Relaxed point defects in AgZn3GaS5 (P1)

Each is one defect in a periodic cell, named by the atoms that it adds and removes. Nearby atoms may have rearranged, and its site needn't be the most stable one. Unless it was free, the lattice is the bulk crystal's, which may come from another functional.

Co in place of one Ga atom (Ag8CoGa7S40Zn24, atomic moments summing to 3.5 μB), relaxed in r2SCAN:
80
Lattice="6.336 -3.3391 9.6362 -6.3419 -3.338 9.6397 -0.0105 -13.3333 0.0062" pbc="T T T"
Zn 0.034 -9.963 1.907
Zn 0.01 -3.293 1.893
S 0.888 -7.798 2.062
S 0.897 -1.15 2.056
S -2.34 -13.493 3.835
S -2.337 -6.829 3.826
Zn 0.01 -13.385 3.893
S 0.601 -11.136 3.873
Zn 0.013 -6.733 3.92
S 0.61 -4.464 3.859
Zn -3.125 -14.486 5.792
S 0.82 -14.534 5.818
Zn 3.207 -14.494 5.801
Co 0.016 -10.057 5.756
Zn -3.126 -7.854 5.764
S 0.811 -7.882 5.825
Zn 3.177 -7.814 5.778
Ga 0.003 -3.38 5.77
S -2.227 -9.989 5.942
S -2.279 -3.315 5.929
S 0.839 -11.163 7.507
S 0.847 -4.507 7.544
S -2.359 -6.682 7.645
S -2.358 -13.337 7.669
Zn -0.018 -13.342 7.739
S 3.982 -13.338 7.673
Zn -3.152 -11.138 7.74
Zn -0.008 -6.688 7.699
S 3.985 -6.67 7.656
Zn -3.146 -4.484 7.747
Zn 3.165 -11.148 7.755
Zn 3.191 -4.476 7.751
Ag -0.04 -16.656 9.633
Zn -3.223 -14.391 9.588
Zn 3.123 -14.389 9.6
S -5.516 -14.292 9.632
S 0.824 -14.281 9.643
Ag -0.005 -10.009 9.585
Ag 6.298 -9.995 9.623
Zn -3.217 -7.719 9.578
Zn 3.123 -7.717 9.585
S -5.515 -7.617 9.628
S 0.827 -7.621 9.624
Ag 6.315 -3.337 9.615
S -2.559 -16.653 9.697
S 3.783 -16.648 9.7
S -2.545 -9.978 9.693
S 3.781 -9.982 9.695
S -2.338 -13.255 11.428
S 4.019 -13.262 11.445
S -2.33 -6.591 11.424
S 4.007 -6.586 11.429
Zn -0.001 -13.283 11.542
Zn 0.005 -6.624 11.523
Ga 3.177 -11.152 11.569
Ga -3.173 -11.144 11.562
Ga -3.164 -4.487 11.564
Ga 3.176 -4.477 11.565
S 0.888 -11.137 11.691
S 0.892 -4.478 11.698
S -2.349 -16.845 13.475
Zn -0.008 -16.735 13.545
S 0.601 -14.471 13.498
Ag -3.233 -14.442 13.482
Ag 3.118 -14.424 13.525
S -2.336 -10.178 13.462
Zn 0 -10.063 13.535
Ag -3.216 -7.783 13.481
S 0.603 -7.801 13.485
Ag 3.119 -7.776 13.488
Ga -0.02 -13.382 15.408
S 0.818 -11.214 15.445
Ga -0.002 -6.719 15.399
S 0.817 -17.877 15.457
S -2.293 -13.318 15.573
S -2.281 -6.659 15.564
S 0.84 -14.509 17.176
S 0.846 -7.849 17.169
Zn -0.019 -16.676 17.366
Zn -0.016 -10.015 17.354

Co in place of one Ga atom (Ag8CoGa7S40Zn24, charge +2, atomic moments summing to 1.9 μB), loosely relaxed in r2SCAN:
80
Lattice="6.336 -3.3391 9.6362 -6.3419 -3.338 9.6397 -0.0105 -13.3333 0.0062" pbc="T T T"
Zn 0.025 -9.936 1.915
Zn 0.002 -3.279 1.897
S 0.893 -7.79 2.051
S 0.884 -1.123 2.053
S -2.343 -13.487 3.848
S -2.329 -6.826 3.823
Zn -0.002 -13.392 3.915
S 0.617 -11.117 3.931
Zn 0.018 -6.722 3.913
S 0.624 -4.459 3.855
Zn -3.141 -14.493 5.8
S 0.813 -14.529 5.832
Zn 3.204 -14.497 5.808
Co 0.02 -10.06 5.774
S 0.803 -7.914 5.822
Zn -3.128 -7.843 5.754
Zn 3.178 -7.814 5.771
Ga -0.008 -3.383 5.769
S -2.192 -9.997 5.915
S -2.287 -3.319 5.922
S 0.822 -11.138 7.509
S -2.363 -6.698 7.64
S 3.982 -6.678 7.649
S 0.838 -4.51 7.553
Zn -0.04 -13.358 7.731
S -2.368 -13.344 7.679
S 3.976 -13.337 7.682
Zn -3.156 -11.151 7.729
Zn 3.188 -11.144 7.75
Zn -0.022 -6.687 7.695
Zn -3.152 -4.49 7.738
Zn 3.189 -4.481 7.744
Ag -0.021 -16.631 9.633
Zn -3.226 -14.404 9.6
Zn 3.135 -14.399 9.606
S 0.83 -14.272 9.639
Ag 0.028 -10.005 9.59
Ag 6.309 -9.984 9.623
Zn -3.216 -7.725 9.578
Zn 3.127 -7.715 9.583
S -5.513 -7.615 9.633
S 0.824 -7.628 9.615
S -2.548 -16.662 9.688
S 3.784 -16.653 9.696
S -5.523 -14.299 9.659
S -2.521 -9.985 9.67
S 3.786 -9.986 9.689
S -2.345 -13.26 11.437
S -2.339 -6.588 11.423
S 4.001 -6.583 11.429
S 4.022 -13.265 11.464
Zn -0.007 -6.624 11.527
Zn -0.009 -13.298 11.551
Ga 3.178 -11.151 11.569
Ga -3.16 -11.138 11.554
Ga -3.17 -4.476 11.562
Ga 3.171 -4.47 11.568
S 0.883 -11.146 11.669
S 0.88 -4.471 11.687
S -2.363 -16.835 13.481
S 0.613 -14.476 13.5
Ag -3.229 -14.449 13.481
Ag 3.123 -14.431 13.531
S -2.334 -10.173 13.457
Zn 0.002 -10.052 13.523
Ag -3.202 -7.788 13.475
S 0.616 -7.796 13.48
Ag 3.13 -7.782 13.478
Zn -0.02 -16.737 13.551
Ga -0.015 -13.384 15.408
S 0.821 -11.216 15.431
Ga -0.008 -6.719 15.397
S 0.806 -17.874 15.462
S -2.293 -13.322 15.558
S -2.289 -6.659 15.557
S 0.843 -14.509 17.19
S 0.841 -7.849 17.178
Zn -0.018 -10.019 17.346
Zn -0.023 -16.682 17.372
Ag -0.021 -6.673 19.246

Co in place of one Ga atom (Ag8CoGa7S40Zn24, charge -2, atomic moments summing to 1.9 μB), loosely relaxed in r2SCAN:
80
Lattice="6.336 -3.3391 9.6362 -6.3419 -3.338 9.6397 -0.0105 -13.3333 0.0062" pbc="T T T"
Zn 0.019 -3.284 1.883
Zn 0.043 -10.039 1.989
S 0.886 -7.83 2.057
S 0.898 -1.15 2.053
S -2.347 -13.512 3.825
S -2.33 -6.857 3.843
S 0.603 -4.457 3.837
Zn 0.022 -13.311 3.884
S 0.552 -11.117 3.927
Zn 0.033 -6.753 3.927
Zn -3.112 -14.477 5.797
S 0.803 -14.539 5.807
Zn 3.175 -14.485 5.797
Co 0.041 -9.855 5.761
Zn -3.103 -7.952 5.791
Zn 3.179 -7.803 5.779
S 0.878 -7.749 5.813
Ga 0.022 -3.371 5.759
S -2.235 -10.025 5.939
S -2.269 -3.319 5.929
S 0.815 -11.182 7.439
S -2.34 -6.68 7.648
S 0.854 -4.479 7.557
S -2.36 -13.344 7.678
Zn 0.011 -13.268 7.747
S 3.975 -13.341 7.663
Zn -3.152 -11.115 7.688
Zn 0.024 -6.687 7.68
S 4.001 -6.666 7.669
Zn -3.129 -4.499 7.744
Zn 3.064 -11.152 7.752
Zn 3.192 -4.478 7.757
Ag -0.008 -10.068 9.507
Ag -0.057 -16.662 9.641
Ag 6.307 -16.657 9.625
Zn -3.225 -14.377 9.589
Zn 3.111 -14.374 9.601
S -5.519 -14.28 9.636
S 0.817 -14.299 9.649
Ag 6.306 -10.001 9.637
Zn -3.196 -7.733 9.568
Zn 3.117 -7.739 9.584
S -5.5 -7.617 9.621
S 0.823 -7.636 9.624
S -2.571 -16.656 9.7
S 3.781 -16.649 9.706
S -2.551 -9.991 9.696
S 3.791 -9.991 9.693
S -2.335 -13.26 11.443
S 4.007 -13.262 11.431
S -2.324 -6.594 11.426
S 4.01 -6.598 11.423
Zn 0.004 -13.275 11.533
Zn 0.016 -6.638 11.512
Ga 3.181 -11.156 11.573
Ga -3.179 -11.149 11.563
Ga -3.168 -4.488 11.57
Ga 3.175 -4.489 11.573
S 0.89 -11.128 11.686
S 0.888 -4.49 11.703
S -2.342 -16.848 13.475
Zn -0.006 -16.726 13.543
Ag -3.319 -14.452 13.491
S 0.588 -14.467 13.493
Ag 3.121 -14.414 13.544
S -2.31 -10.179 13.456
Zn 0.02 -10.075 13.537
Ag -3.224 -7.797 13.482
S 0.616 -7.8 13.49
Ag 3.143 -7.808 13.491
Ga -0.043 -13.391 15.416
S 0.813 -11.22 15.45
Ga 0 -6.717 15.4
S 0.815 -17.879 15.457
S -2.304 -13.318 15.578
S -2.281 -6.656 15.564
S 0.821 -14.519 17.182
S 0.853 -7.848 17.169
Zn -0.009 -10.022 17.347
Zn -0.035 -16.676 17.378

Co in place of one Ga atom (Ag8CoGa7S40Zn24, charge -1, atomic moments summing to 2.7 μB), relaxed in r2SCAN:
80
Lattice="6.336 -3.3391 9.6362 -6.3419 -3.338 9.6397 -0.0105 -13.3333 0.0062" pbc="T T T"
Zn 0.027 -9.994 1.927
Zn 0.014 -3.298 1.892
S 0.884 -7.816 2.059
S 0.894 -1.155 2.058
S -2.341 -13.503 3.826
S -2.334 -6.836 3.832
Zn 0.014 -13.359 3.894
S 0.603 -11.143 3.853
Zn 0.022 -6.756 3.934
S 0.604 -4.47 3.853
Co 0.002 -10.04 5.749
Zn -3.118 -14.479 5.791
S 0.814 -14.54 5.817
Zn 3.196 -14.487 5.795
Zn -3.123 -7.862 5.789
S 0.836 -7.864 5.811
Zn 3.172 -7.815 5.787
Ga 0.009 -3.377 5.764
S -2.283 -9.976 5.95
S -2.277 -3.313 5.928
S 0.857 -11.186 7.51
S 0.849 -4.507 7.54
S -2.36 -13.34 7.673
Zn -0.004 -13.296 7.742
S 3.984 -13.343 7.666
Zn -3.153 -11.125 7.723
S -2.346 -6.663 7.659
Zn 0.014 -6.706 7.677
S 3.992 -6.665 7.664
Zn 3.144 -11.146 7.762
Zn -3.141 -4.477 7.751
Zn 3.19 -4.476 7.754
Ag 6.305 -16.662 9.627
Zn -3.223 -14.382 9.591
Zn 3.114 -14.383 9.595
S -5.517 -14.285 9.624
S 0.818 -14.296 9.638
Ag -0.016 -10.027 9.565
Ag 6.307 -9.999 9.628
Zn -3.209 -7.724 9.575
Zn 3.116 -7.723 9.585
S -5.509 -7.616 9.625
S 0.822 -7.619 9.627
Ag -0.035 -3.334 9.621
S -2.563 -16.65 9.704
S 3.783 -16.649 9.701
S -2.551 -9.982 9.7
S 3.792 -9.979 9.703
S -2.33 -13.254 11.433
S 4.007 -13.259 11.428
S -2.328 -6.59 11.427
S 4.01 -6.591 11.426
Zn 0.008 -13.277 11.529
Zn 0.01 -6.621 11.518
Ga 3.175 -11.151 11.573
Ga -3.177 -11.146 11.567
Ga -3.167 -4.485 11.569
Ga 3.177 -4.483 11.567
S 0.887 -11.13 11.695
S 0.893 -4.477 11.7
S -2.34 -16.846 13.473
Zn -0.002 -16.725 13.54
S 0.598 -14.467 13.489
Ag -3.25 -14.439 13.494
Ag 3.123 -14.417 13.53
S -2.329 -10.18 13.467
Zn 0.004 -10.066 13.54
Ag -3.22 -7.788 13.483
S 0.605 -7.798 13.486
Ag 3.126 -7.788 13.487
S 0.819 -17.879 15.45
Ga -0.022 -13.386 15.406
S 0.811 -11.212 15.45
Ga -0.002 -6.717 15.398
S -2.288 -13.316 15.58
S -2.282 -6.656 15.565
S 0.832 -14.514 17.176
S 0.847 -7.844 17.169
Zn -0.023 -16.677 17.362
Zn -0.014 -10.015 17.353

Co in place of one Ga atom (Ag8CoGa7S40Zn24, charge +1, atomic moments summing to 2.7 μB), loosely relaxed in r2SCAN:
80
Lattice="6.336 -3.3391 9.6362 -6.3419 -3.338 9.6397 -0.0105 -13.3333 0.0062" pbc="T T T"
Zn 0.031 -9.942 1.928
Zn 0.012 -3.274 1.892
S 0.893 -7.793 2.064
S 0.897 -1.129 2.057
S -2.338 -13.489 3.843
S -2.335 -6.824 3.821
Zn 0.007 -13.398 3.911
S 0.607 -11.132 3.929
Zn 0.012 -6.725 3.922
S 0.613 -4.462 3.856
Zn -3.13 -14.491 5.796
S 0.821 -14.534 5.829
Zn 3.211 -14.5 5.802
Co 0.007 -10.053 5.772
S 0.805 -7.902 5.826
Zn -3.133 -7.844 5.757
Zn 3.176 -7.813 5.771
Ga -0.001 -3.381 5.769
S -2.215 -9.983 5.929
S -2.281 -3.318 5.925
S 0.836 -11.158 7.491
S 0.842 -4.509 7.547
S -2.364 -6.688 7.642
Zn -0.028 -13.353 7.733
S -2.363 -13.338 7.676
S 3.98 -13.347 7.683
Zn 3.183 -11.157 7.746
Zn -3.162 -11.146 7.733
Zn -0.02 -6.682 7.695
S 3.981 -6.677 7.652
Zn -3.149 -4.486 7.744
Zn 3.189 -4.48 7.748
Ag -0.029 -16.646 9.636
Zn -3.227 -14.4 9.596
Zn 3.129 -14.401 9.608
S 0.828 -14.272 9.64
Ag 0.022 -10.024 9.569
Ag 6.302 -9.994 9.63
Zn -3.219 -7.721 9.577
Zn 3.122 -7.718 9.583
S -5.517 -7.619 9.63
S 0.822 -7.632 9.611
S -2.552 -16.655 9.693
S 3.786 -16.652 9.697
S -5.522 -14.29 9.661
S -2.529 -9.981 9.675
S 3.781 -9.991 9.685
S -2.338 -13.258 11.433
S -2.328 -6.591 11.42
S 4.009 -6.585 11.425
Zn -0.002 -13.292 11.548
S 4.024 -13.263 11.46
Zn 0.006 -6.621 11.515
Ga 3.176 -11.153 11.569
Ga -3.164 -11.142 11.554
Ga -3.161 -4.484 11.564
Ga 3.178 -4.476 11.567
S 0.883 -11.141 11.674
S 0.89 -4.471 11.698
S -2.355 -16.836 13.479
S 0.61 -14.471 13.505
Ag -3.239 -14.431 13.476
Ag 3.124 -14.423 13.527
S -2.34 -10.173 13.455
Zn -0.005 -10.049 13.521
Ag -3.213 -7.776 13.474
S 0.608 -7.793 13.48
Ag 3.123 -7.769 13.479
Zn -0.014 -16.736 13.553
Ga -0.02 -13.379 15.411
S 0.814 -11.212 15.428
Ga -0.004 -6.717 15.399
S 0.814 -17.873 15.465
S -2.297 -13.323 15.563
S -2.283 -6.663 15.56
S 0.835 -14.512 17.185
S 0.844 -7.854 17.169
Zn -0.019 -10.019 17.35
Zn -0.024 -16.683 17.378
Ag -0.022 -6.677 19.244
